Relaxed structures: P63/mmc MoS2(0001) on C2/m Lu2Si2O7(110)

9 cells of MoS2(0001) on 3 of Lu2Si2O7(110), with [1-100] along [1-10]; the film is strained by +2.5% and −4.5% in the plane and +1.2% along its normal. The learned potential PET-MAD placed the film on the substrate, for up to three pairs of terminations. DFT then relaxed up to 6 Å on each side of the interface, with the rest of the substrate held and the rest of the film rigid, and the same atoms of each slab alone.

The interface (24 Lu, 36 Mo, 84 O, 72 S and 24 Si atoms), relaxed in r2SCAN+rVV10:
240
Lattice="-0.7044 5.4596 0 -14.0981 0 0 0 0 57.6" pbc="T T F"
O -9.791 2.679 6.579
O -5.091 2.679 6.579
O -0.392 2.679 6.579
O -11.341 0.365 6.834
O -6.642 0.365 6.834
O -1.942 0.365 6.834
Lu -12.996 3.997 7.236
Lu -8.296 3.997 7.236
Lu -3.597 3.997 7.236
Si -10.634 1.651 7.493
Si -5.934 1.651 7.493
Si -1.235 1.651 7.493
O -11.751 2.632 8.254
O -7.052 2.632 8.254
O -2.353 2.632 8.254
O -9.676 1.124 8.744
O -4.977 1.124 8.744
O -0.277 1.124 8.744
O -13.685 4.348 9.185
O -8.986 4.348 9.185
O -4.287 4.348 9.185
Si -13.858 0.084 9.877
Si -9.158 0.084 9.877
Si -4.459 0.084 9.877
Lu -12.24 2.991 10.345
Lu -7.541 2.991 10.345
Lu -2.841 2.991 10.345
O -11.105 4.867 10.67
O -6.406 4.867 10.67
O -1.707 4.867 10.67
O -12.95 0.999 10.873
O -8.251 0.999 10.873
O -3.551 0.999 10.873
O -10.817 2.264 11.955
O -6.118 2.264 11.955
O -1.418 2.264 11.955
O -13.382 3.923 11.974
O -8.682 3.923 11.974
O -3.983 3.923 11.974
Lu -11.512 0.255 12.391
Lu -6.812 0.255 12.391
Lu -2.113 0.255 12.391
Si -9.89 3.274 12.84
Si -5.191 3.274 12.84
Si -0.491 3.274 12.84
O -10.817 4.406 13.562
O -6.118 4.406 13.562
O -1.418 4.406 13.562
O -13.861 2.402 14.001
O -9.162 2.402 14.001
O -4.463 2.402 14.001
O -12.206 0.399 14.441
O -7.507 0.399 14.441
O -2.808 0.399 14.441
Si -13.134 1.531 15.163
Si -8.434 1.531 15.163
Si -3.735 1.531 15.163
Lu -11.512 4.549 15.612
Lu -6.812 4.549 15.612
Lu -2.113 4.549 15.612
O -9.642 0.881 16.029
O -4.942 0.881 16.029
O -0.243 0.881 16.029
O -12.206 2.541 16.048
O -7.507 2.541 16.048
O -2.808 2.541 16.048
O -10.113 3.792 17.196
O -5.413 3.792 17.196
O -0.714 3.792 17.196
O -12.677 5.452 17.215
O -7.978 5.452 17.215
O -3.279 5.452 17.215
Lu -10.807 1.784 17.632
Lu -6.108 1.784 17.632
Lu -1.409 1.784 17.632
Si -13.885 4.802 18.081
Si -9.185 4.802 18.081
Si -4.486 4.802 18.081
O -14.108 0.475 18.803
O -9.408 0.475 18.803
O -4.709 0.475 18.803
O -13.157 3.931 19.243
O -8.458 3.931 19.243
O -3.758 3.931 19.243
O -11.502 1.927 19.683
O -6.803 1.927 19.683
O -2.103 1.927 19.683
Si -12.429 3.06 20.405
Si -7.73 3.06 20.405
Si -3.031 3.06 20.405
Lu -10.103 0.618 20.853
Lu -5.404 0.618 20.853
Lu -0.704 0.618 20.853
O -13.637 2.41 21.27
O -8.938 2.41 21.27
O -4.238 2.41 21.27
O -11.502 4.07 21.29
O -6.803 4.07 21.29
O -2.103 4.07 21.29
O -14.093 5.332 22.325
O -9.393 5.328 22.339
O -4.694 5.334 22.34
O -11.225 1.49 22.537
O -6.512 1.472 22.55
O -1.823 1.484 22.546
Lu -10.074 3.329 22.861
Lu -5.368 3.334 22.859
Lu -0.667 3.333 22.852
Si -12.467 0.786 23.314
Si -7.762 0.781 23.321
Si -3.073 0.798 23.326
O -8.641 1.96 24.041
O -13.361 1.936 24.063
O -3.959 1.967 24.057
O -12.597 5.136 24.357
O -7.946 5.158 24.423
O -3.243 5.185 24.424
O -5.822 3.712 24.941
O -1.153 3.7 24.924
O -10.542 3.634 24.962
Si -11.683 4.639 25.634
Si -6.975 4.664 25.662
Si -2.285 4.668 25.657
Lu -14.079 2.332 25.997
Lu -9.3 2.293 25.986
Lu -4.641 2.338 26.009
O -10.279 0.466 26.296
O -5.62 0.513 26.337
O -0.905 0.49 26.354
O -7.788 3.621 26.59
O -3.117 3.646 26.588
O -12.584 3.668 26.552
S -4.136 2.276 29.212
S -1.014 2.902 29.211
S -6.017 4.706 29.247
S -2.934 5.333 29.214
S -13.23 0.488 29.264
S -10.214 1.092 29.338
S -7.203 1.676 29.28
S -12.053 3.51 29.338
S -9.078 4.113 29.317
Mo -3.9 0.463 30.785
Mo -0.843 1.08 30.789
Mo -5.783 2.898 30.808
Mo -2.719 3.51 30.753
Mo -13.758 4.122 30.829
Mo -7.657 5.326 30.842
Mo -11.885 1.7 30.889
Mo -8.831 2.306 30.888
Mo -10.71 4.734 30.907
S -4.089 2.289 32.337
S -1.078 2.894 32.346
S -2.936 5.309 32.339
S -13.31 0.468 32.398
S -7.134 1.686 32.41
S -12.127 3.517 32.447
S -9.023 4.126 32.448
S -5.966 4.712 32.377
S -10.22 1.098 32.463
S -3.946 0.488 35.532
S -0.892 1.095 35.532
S -11.935 1.702 35.532
S -8.88 2.308 35.532
S -5.826 2.915 35.532
S -2.771 3.522 35.532
S -13.815 4.128 35.532
S -10.76 4.735 35.532
S -7.705 5.341 35.532
Mo -13.324 0.485 37.096
Mo -10.269 1.091 37.096
Mo -7.215 1.698 37.096
Mo -4.16 2.304 37.096
Mo -1.105 2.911 37.096
Mo -12.149 3.518 37.096
Mo -9.094 4.124 37.096
Mo -6.04 4.731 37.096
Mo -2.985 5.338 37.096
S -3.947 0.488 38.661
S -0.892 1.095 38.661
S -11.936 1.701 38.661
S -8.881 2.308 38.661
S -5.826 2.915 38.661
S -2.772 3.521 38.661
S -13.815 4.128 38.661
S -10.76 4.735 38.661
S -7.706 5.341 38.661
S -13.33 0.49 41.81
S -10.275 1.097 41.81
S -7.221 1.704 41.81
S -4.166 2.31 41.81
S -1.111 2.917 41.81
S -12.155 3.523 41.81
S -9.1 4.13 41.81
S -6.045 4.737 41.81
S -2.991 5.343 41.81
Mo -3.952 0.494 43.373
Mo -0.897 1.101 43.373
Mo -11.941 1.707 43.373
Mo -8.886 2.314 43.373
Mo -5.832 2.921 43.373
Mo -2.777 3.527 43.373
Mo -13.82 4.134 43.373
Mo -10.766 4.74 43.373
Mo -7.711 5.347 43.373
S -13.331 0.491 44.938
S -10.276 1.097 44.938
S -7.222 1.704 44.938
S -4.167 2.31 44.938
S -1.112 2.917 44.938
S -12.156 3.524 44.938
S -9.101 4.13 44.938
S -6.046 4.737 44.938
S -2.992 5.344 44.938
S -3.982 0.503 47.984
S -0.927 1.11 47.984
S -11.97 1.716 47.984
S -8.916 2.323 47.984
S -5.861 2.93 47.984
S -2.807 3.536 47.984
S -13.85 4.143 47.984
S -10.795 4.75 47.984
S -7.741 5.356 47.984
Mo -13.358 0.501 49.549
Mo -10.303 1.107 49.549
Mo -7.248 1.714 49.549
Mo -4.194 2.321 49.549
Mo -1.139 2.927 49.549
Mo -12.182 3.534 49.549
Mo -9.128 4.141 49.549
Mo -6.073 4.747 49.549
Mo -3.019 5.354 49.549
S -3.981 0.504 51.114
S -0.926 1.11 51.114
S -11.97 1.717 51.114
S -8.915 2.323 51.114
S -5.86 2.93 51.114
S -2.806 3.537 51.114
S -13.849 4.143 51.114
S -10.794 4.75 51.114
S -7.74 5.357 51.114

The strained slab of P63/mmc MoS2(0001) alone (36 Mo and 72 S atoms), relaxed in r2SCAN+rVV10:
108
Lattice="-0.7044 5.4596 0 -14.0981 0 0 0 0 35.84" pbc="T T F"
S -13.3 0.496 7.042
S -10.244 1.103 7.043
S -7.19 1.709 7.043
S -4.135 2.315 7.042
S -1.081 2.922 7.042
S -12.124 3.529 7.043
S -9.069 4.135 7.043
S -6.015 4.743 7.043
S -2.96 5.348 7.043
Mo -3.922 0.499 8.607
Mo -0.868 1.105 8.607
Mo -11.911 1.712 8.606
Mo -8.856 2.319 8.607
Mo -5.802 2.925 8.606
Mo -2.747 3.532 8.607
Mo -13.791 4.138 8.607
Mo -10.736 4.745 8.606
Mo -7.681 5.352 8.607
S -13.298 0.495 10.171
S -10.244 1.102 10.171
S -7.189 1.709 10.17
S -4.135 2.316 10.171
S -1.081 2.922 10.171
S -12.123 3.529 10.17
S -9.069 4.135 10.17
S -6.014 4.742 10.17
S -2.96 5.348 10.171
S -3.95 0.509 13.216
S -0.895 1.115 13.216
S -11.938 1.722 13.216
S -8.884 2.329 13.216
S -5.829 2.935 13.216
S -2.774 3.542 13.216
S -13.818 4.149 13.216
S -10.763 4.755 13.216
S -7.709 5.362 13.216
Mo -13.327 0.505 14.781
Mo -10.273 1.112 14.781
Mo -7.218 1.718 14.781
Mo -4.163 2.325 14.781
Mo -1.109 2.932 14.781
Mo -12.152 3.538 14.781
Mo -9.098 4.145 14.781
Mo -6.043 4.751 14.781
Mo -2.988 5.358 14.781
S -3.95 0.509 16.346
S -0.895 1.115 16.346
S -11.939 1.722 16.346
S -8.884 2.329 16.346
S -5.83 2.935 16.346
S -2.775 3.542 16.346
S -13.818 4.148 16.346
S -10.764 4.755 16.346
S -7.709 5.362 16.346
S -13.333 0.511 19.494
S -10.278 1.117 19.494
S -7.224 1.724 19.494
S -4.169 2.331 19.494
S -1.115 2.937 19.494
S -12.158 3.544 19.494
S -9.103 4.151 19.494
S -6.049 4.757 19.494
S -2.994 5.364 19.494
Mo -3.955 0.514 21.058
Mo -0.901 1.121 21.058
Mo -11.944 1.728 21.058
Mo -8.889 2.334 21.058
Mo -5.835 2.941 21.058
Mo -2.78 3.548 21.058
Mo -13.824 4.154 21.058
Mo -10.769 4.761 21.058
Mo -7.714 5.367 21.058
S -13.334 0.511 22.622
S -10.279 1.118 22.622
S -7.225 1.724 22.622
S -4.17 2.331 22.622
S -1.115 2.938 22.622
S -12.159 3.544 22.622
S -9.104 4.151 22.622
S -6.05 4.757 22.622
S -2.995 5.364 22.622
S -3.985 0.524 25.668
S -0.93 1.13 25.668
S -11.974 1.737 25.668
S -8.919 2.344 25.668
S -5.864 2.95 25.668
S -2.81 3.557 25.668
S -13.853 4.163 25.668
S -10.799 4.77 25.668
S -7.744 5.377 25.668
Mo -13.361 0.521 27.233
Mo -10.306 1.128 27.233
Mo -7.252 1.734 27.233
Mo -4.197 2.341 27.233
Mo -1.142 2.948 27.233
Mo -12.186 3.554 27.233
Mo -9.131 4.161 27.233
Mo -6.076 4.768 27.233
Mo -3.022 5.374 27.233
S -3.984 0.524 28.798
S -0.929 1.131 28.798
S -11.973 1.737 28.798
S -8.918 2.344 28.798
S -5.863 2.95 28.798
S -2.809 3.557 28.798
S -13.852 4.164 28.798
S -10.798 4.77 28.798
S -7.743 5.377 28.798
